Relaxed surfaces of PtCo2 (Immm)

Miller indices refer to the conventional cell with roughly a = 2.6 Å, b = 7.8 Å, c = 3.7 Å. A slab's termination, or an adsorbate's site, needn't be the most stable one. Unless it was free, the lattice is the bulk crystal's, which may come from another functional.

A (101) slab (10 Co and 5 Pt atoms, net moment 21.8 μB), relaxed in r2SCAN:
15
Lattice="4.4455 0 0 -2.2228 3.9754 0 0 0 22.7199" pbc="T T F"
Pt 0.032 0 7.093
Co 2.235 1.371 7.198
Co 0.012 2.604 7.198
Co 0.729 1.401 9.172
Co 2.952 2.574 9.172
Pt 2.938 0 9.269
Pt 1.304 0 11.36
Co 3.527 1.415 11.36
Co 1.304 2.56 11.36
Pt 4.116 0 13.451
Co 1.879 1.401 13.548
Co -0.344 2.574 13.548
Co 0.373 1.371 15.522
Co 2.596 2.604 15.522
Pt 2.576 0 15.627

A (031) slab (10 Co and 5 Pt atoms, net moment 21.9 μB), relaxed in r2SCAN:
15
Lattice="2.6425 0 0 1.3212 6.6752 0 0 0 22.8482" pbc="T T F"
Pt 1.321 0.989 7.118
Co 2.642 3.232 7.22
Co 1.321 5.43 7.3
Co 2.642 6.159 9.216
Co 2.642 1.601 9.282
Pt 1.321 3.904 9.34
Co 1.321 2.263 11.301
Pt 0 0 11.424
Co 2.642 4.412 11.547
Pt 2.642 2.771 13.508
Co 1.321 0.516 13.632
Co 1.321 5.074 13.566
Co 2.642 1.246 15.548
Co 1.321 3.443 15.628
Pt 2.642 5.686 15.73

A (011) slab (8 Co and 4 Pt atoms, net moment 17.6 μB), relaxed in r2SCAN:
12
Lattice="2.6425 0 0 1.3212 4.3587 0 0 0 26.1178" pbc="T T F"
Co 2.63 2.355 7.296
Pt 2.628 0 8.098
Co 1.331 1.966 9.277
Co 2.631 3.859 10.331
Pt 2.646 1.494 11.466
Co 1.32 3.502 12.459
Co 1.322 0.896 13.659
Pt 2.639 2.904 14.652
Co 2.654 0.539 15.787
Co 1.312 2.432 16.841
Pt 1.336 0.039 18.02
Co 2.655 2.043 18.821

A (051) slab (16 Co and 8 Pt atoms, net moment 34.9 μB), relaxed in r2SCAN:
24
Lattice="2.6425 0 0 1.3212 9.7815 0 0 0 25.4865" pbc="T T F"
Co 2.665 2.009 7.304
Pt 2.655 9.651 7.628
Co 1.357 7.62 8.368
Co 2.622 5.574 8.645
Pt 1.331 3.403 8.937
Co 2.664 1.087 9.57
Co 2.647 8.793 10.093
Pt 1.306 6.565 10.652
Co 2.638 4.343 11.048
Co 1.316 2.277 11.298
Pt 2.635 0.148 12.082
Co 2.622 7.707 12.59
Co 1.341 5.34 12.896
Pt 2.65 3.118 13.405
Co 1.326 0.99 14.188
Co 1.325 8.705 14.438
Pt 2.658 6.483 14.835
Co 1.317 4.255 15.394
Co 2.621 2.179 15.917
Pt 2.633 9.645 16.549
Co 1.342 7.474 16.842
Co 2.607 5.428 17.118
Pt 1.309 3.396 17.858
Co 2.62 1.258 18.182
